Relaxed structures: Au5Sn with Zn on 1 of 4 Sn sites

The cell and atoms relaxed within their starting symmetry. The learned potential PET-MAD chose the sites of any additives.

The crystal (Au20Sn3Zn), relaxed in r2SCAN:
{"group": "C2", "cell": {"a": 11.351, "b": 10.123, "c": 8.821, "beta": 121.23}, "sites": [["Au", "4c", 0.0021, 0.244, 0.1634], ["Au", "4c", 0.0041, 0.9994, 0.6742], ["Au", "4c", 0.0041, 0.7578, 0.1655], ["Au", "4c", 0.0046, 0.5022, 0.6717], ["Au", "4c", 0.2424, 0.0777, 0.326], ["Au", "4c", 0.2442, 0.0832, 0.0001], ["Au", "4c", 0.2461, 0.8335, 0.1602], ["Au", "4c", 0.2476, 0.334, 0.4959], ["Au", "4c", 0.2493, 0.0841, 0.6635], ["Au", "4c", 0.2495, 0.3326, 0.1659], ["Sn", "2a", 0, 0.5032, 0], ["Sn", "2b", 0, 0.2512, 0.5], ["Sn", "2b", 0, 0.7494, 0.5], ["Zn", "2a", 0, 0.9991, 0]]}
